Relaxed structures: Fm-3m Ag(110) on Cc Ga2S3(010)

11 cells of Ag(110) on 2 of Ga2S3(010), with [1-11] along [001]; the film is strained by +3.9% and −0.7% in the plane and −1.1% along its normal. The learned potential PET-MAD placed the film on the substrate, for up to three pairs of terminations. DFT then relaxed up to 6 Å on each side of the interface, with the rest of the substrate held and the rest of the film rigid, and the same atoms of each slab alone.

The interface (Ag88Ga48S72), relaxed in r2SCAN+rVV10:
208
Lattice="7.0271 0 0 2.582 19.0287 0 0 0 44.8" pbc="T T F"
S 0.892 5.443 6.657
S 2.183 14.957 6.657
Ga 1.939 6.644 8.119
Ga 3.23 16.159 8.119
S 5.497 3.369 8.606
S 4.025 6.878 8.588
S 6.788 12.884 8.606
S 5.316 16.393 8.588
Ga 7.47 4.49 8.69
Ga 8.761 14.004 8.69
Ga 3.936 4.858 9.597
S 7.155 6.651 9.633
Ga 5.227 14.372 9.597
S 8.446 16.165 9.633
S 3.989 0.266 9.749
S 2.153 3.525 9.749
S 5.28 9.78 9.749
S 3.444 13.039 9.749
Ga 5.475 1.755 10.216
Ga 6.766 11.269 10.216
S 6.999 1.923 11.741
S 8.29 11.438 11.741
S 4.788 5.054 11.801
Ga 6.746 6.312 11.835
S 2.804 8.154 11.821
S 6.08 14.569 11.801
Ga 8.037 15.826 11.835
S 4.096 17.669 11.821
Ga 4.731 9.457 11.89
Ga 6.022 18.971 11.89
Ga 6.981 -0.002 12.855
S 3.242 1.899 12.935
S 1.259 4.983 12.926
Ga 8.272 9.513 12.855
S 4.533 11.413 12.935
S 2.55 14.498 12.926
Ga 3.21 6.234 13.029
S 6.365 8.223 13.042
Ga 4.501 15.749 13.029
S 7.657 17.737 13.042
Ga 2.54 1.505 14.978
S 5.76 3.448 15.009
Ga 3.831 11.02 14.978
S 7.051 12.962 15.009
S 0.602 0.248 15.066
S 3.909 6.711 15.053
S 1.893 9.762 15.066
S 5.2 16.226 15.053
Ga 0.646 4.758 15.169
Ga 1.937 14.272 15.169
Ga 4.16 4.758 16.036
Ga 5.45 14.272 16.036
S 4.116 0.248 16.139
S 5.407 9.762 16.139
Ga 6.053 1.505 16.227
S 2.246 3.448 16.196
S 7.423 6.711 16.152
Ga 7.345 11.02 16.227
S 3.537 12.962 16.196
S 8.714 16.226 16.152
Ga 6.699 6.263 18.18
S 2.892 8.205 18.21
Ga 7.99 15.777 18.18
S 4.183 17.719 18.21
S 6.777 1.954 18.255
S 4.761 5.005 18.267
S 8.068 11.468 18.255
S 6.052 14.519 18.267
Ga 3.514 0.001 18.37
Ga 4.805 9.515 18.37
Ga 0 0.001 19.238
Ga 1.291 9.515 19.238
S 1.248 5.005 19.341
S 2.539 14.519 19.341
S 3.264 1.954 19.353
Ga 3.185 6.263 19.428
S 6.405 8.205 19.398
S 4.555 11.468 19.353
Ga 4.476 15.777 19.428
S 7.696 17.719 19.398
S 5.649 3.527 21.258
S 7.004 13.072 21.332
Ga 2.469 1.512 21.37
Ga 3.831 11.017 21.378
S 0.53 0.243 21.454
Ga 7.593 4.75 21.541
S 3.888 6.703 21.463
S 1.883 9.773 21.463
S 5.193 16.212 21.47
Ga 8.943 14.305 21.574
Ga 5.904 1.56 22.39
Ga 7.313 11.109 22.45
Ga 4.087 4.753 22.508
S 5.412 9.808 22.535
S 2.157 3.448 22.578
S 7.618 6.686 22.625
S 3.488 12.954 22.599
Ga 5.406 14.276 22.551
S 3.955 0.331 22.69
S 9.02 16.231 22.694
Ga 6.203 6.458 24.24
Ga 7.48 16.136 24.203
S 6.662 1.978 24.418
S 7.888 11.422 24.585
S 4.699 4.97 24.67
S 3.014 8.1 24.662
S 6.004 14.631 24.698
Ga 4.672 9.584 24.796
Ga 3.291 0.233 25.032
Ga 1.336 9.347 25.34
S 4.251 17.736 25.419
Ga 6.967 0.089 25.567
S 6.373 8.186 25.72
S 4.711 11.587 25.761
S 7.626 17.824 25.75
S 3.226 2.227 26.019
Ga 0.987 3.414 26.047
Ga 2.534 12.347 26.177
S 6.895 1.483 27.424
S 1.932 10.164 27.396
Ag 7.126 4.801 28.212
Ag 4.76 16.764 28.185
Ag 4.474 1.201 28.277
Ag 4.749 6.336 28.325
Ag 2.413 7.864 28.314
Ag 4.68 11.687 28.337
Ag 2.353 13.564 28.341
Ag 7.057 15.11 28.332
Ag 6.758 9.861 28.434
Ag 2.343 2.957 28.466
Ag 9.474 18.263 28.489
Ag 2.224 0.31 29.732
Ag 4.712 3.842 29.692
Ag 2.361 5.509 29.7
Ag 7.008 7.269 29.695
Ag 7.042 12.524 29.698
Ag 4.743 14.23 29.663
Ag 7.051 17.638 29.689
Ag 4.602 8.966 29.772
Ag 2.395 15.917 29.781
Ag 6.979 2.146 29.875
Ag 2.345 10.834 29.851
Ag 4.566 1.221 31.12
Ag 7.005 4.713 31.125
Ag 4.727 11.62 31.13
Ag 4.742 16.782 31.113
Ag 2.311 2.973 31.203
Ag 4.645 6.426 31.164
Ag 2.287 8.126 31.158
Ag 6.999 9.862 31.189
Ag 2.396 13.366 31.158
Ag 7.075 15.058 31.168
Ag 9.451 18.515 31.222
Ag 2.217 0.364 32.576
Ag 6.926 2.097 32.605
Ag 4.634 3.827 32.569
Ag 2.295 5.549 32.59
Ag 6.988 7.276 32.581
Ag 4.652 9.011 32.597
Ag 2.353 10.74 32.589
Ag 7.059 12.47 32.572
Ag 4.735 14.208 32.569
Ag 2.409 15.92 32.604
Ag 7.1 17.649 32.577
Ag 4.571 1.23 33.992
Ag 2.25 2.96 33.992
Ag 6.957 4.69 33.992
Ag 4.636 6.42 33.992
Ag 2.315 8.15 33.992
Ag 7.022 9.88 33.992
Ag 4.701 11.61 33.992
Ag 2.381 13.34 33.992
Ag 7.087 15.069 33.992
Ag 4.767 16.799 33.992
Ag 9.473 18.529 33.992
Ag 2.217 0.365 35.389
Ag 6.924 2.095 35.389
Ag 4.603 3.825 35.389
Ag 2.282 5.554 35.389
Ag 6.989 7.284 35.389
Ag 4.668 9.014 35.389
Ag 2.348 10.744 35.389
Ag 7.054 12.474 35.389
Ag 4.734 14.204 35.389
Ag 2.413 15.934 35.389
Ag 7.12 17.664 35.389
Ag 4.571 1.227 36.885
Ag 2.25 2.957 36.885
Ag 6.957 4.686 36.885
Ag 4.636 6.416 36.885
Ag 2.315 8.146 36.885
Ag 7.022 9.876 36.885
Ag 4.701 11.606 36.885
Ag 2.381 13.336 36.885
Ag 7.087 15.066 36.885
Ag 4.767 16.796 36.885
Ag 9.473 18.525 36.885
Ag 2.215 0.361 38.164
Ag 6.922 2.091 38.164
Ag 4.601 3.821 38.164
Ag 2.281 5.551 38.164
Ag 6.987 7.28 38.164
Ag 4.667 9.01 38.164
Ag 2.346 10.74 38.164
Ag 7.053 12.47 38.164
Ag 4.732 14.2 38.164
Ag 2.412 15.93 38.164
Ag 7.118 17.66 38.164

The strained slab of Fm-3m Ag(110) alone (Ag88), relaxed in r2SCAN+rVV10:
88
Lattice="7.0271 0 0 2.582 19.0287 0 0 0 23.04" pbc="T T F"
Ag 4.557 1.205 6.634
Ag 2.236 2.941 6.64
Ag 6.946 4.669 6.635
Ag 4.628 6.398 6.632
Ag 2.308 8.129 6.633
Ag 7.011 9.858 6.632
Ag 4.693 11.585 6.631
Ag 2.37 13.314 6.632
Ag 7.076 15.043 6.632
Ag 4.754 16.773 6.634
Ag 9.461 18.503 6.631
Ag 2.207 0.338 7.909
Ag 6.912 2.07 7.908
Ag 4.595 3.802 7.91
Ag 2.276 5.535 7.909
Ag 6.983 7.263 7.909
Ag 4.661 8.991 7.909
Ag 2.341 10.72 7.908
Ag 7.047 12.449 7.91
Ag 4.725 14.178 7.908
Ag 2.404 15.908 7.908
Ag 7.11 17.638 7.906
Ag 4.564 1.205 9.413
Ag 2.245 2.931 9.41
Ag 6.951 4.663 9.412
Ag 4.631 6.395 9.413
Ag 2.31 8.126 9.413
Ag 7.017 9.855 9.412
Ag 4.693 11.584 9.412
Ag 2.373 13.315 9.412
Ag 7.079 15.044 9.412
Ag 4.76 16.773 9.413
Ag 9.466 18.503 9.41
Ag 2.21 0.339 10.801
Ag 6.918 2.071 10.8
Ag 4.597 3.801 10.8
Ag 2.278 5.529 10.801
Ag 6.984 7.26 10.8
Ag 4.664 8.99 10.801
Ag 2.342 10.72 10.802
Ag 7.048 12.45 10.8
Ag 4.728 14.18 10.801
Ag 2.407 15.91 10.8
Ag 7.114 17.639 10.8
Ag 4.564 1.207 12.237
Ag 2.244 2.937 12.237
Ag 6.95 4.667 12.237
Ag 4.63 6.397 12.237
Ag 2.309 8.127 12.237
Ag 7.015 9.857 12.237
Ag 4.695 11.587 12.237
Ag 2.374 13.316 12.237
Ag 7.081 15.046 12.237
Ag 4.76 16.776 12.237
Ag 9.467 18.506 12.237
Ag 2.21 0.342 13.634
Ag 6.917 2.072 13.634
Ag 4.596 3.801 13.634
Ag 2.276 5.531 13.634
Ag 6.982 7.261 13.634
Ag 4.662 8.991 13.634
Ag 2.341 10.721 13.634
Ag 7.048 12.451 13.634
Ag 4.727 14.181 13.634
Ag 2.407 15.911 13.634
Ag 7.113 17.64 13.634
Ag 4.564 1.204 15.131
Ag 2.244 2.933 15.131
Ag 6.95 4.663 15.131
Ag 4.63 6.393 15.131
Ag 2.309 8.123 15.131
Ag 7.016 9.853 15.131
Ag 4.695 11.583 15.131
Ag 2.374 13.313 15.131
Ag 7.081 15.043 15.131
Ag 4.76 16.772 15.131
Ag 9.467 18.502 15.131
Ag 2.209 0.338 16.409
Ag 6.915 2.068 16.409
Ag 4.595 3.797 16.409
Ag 2.274 5.527 16.409
Ag 6.981 7.257 16.409
Ag 4.66 8.987 16.409
Ag 2.34 10.717 16.409
Ag 7.046 12.447 16.409
Ag 4.726 14.177 16.409
Ag 2.405 15.907 16.409
Ag 7.112 17.637 16.409
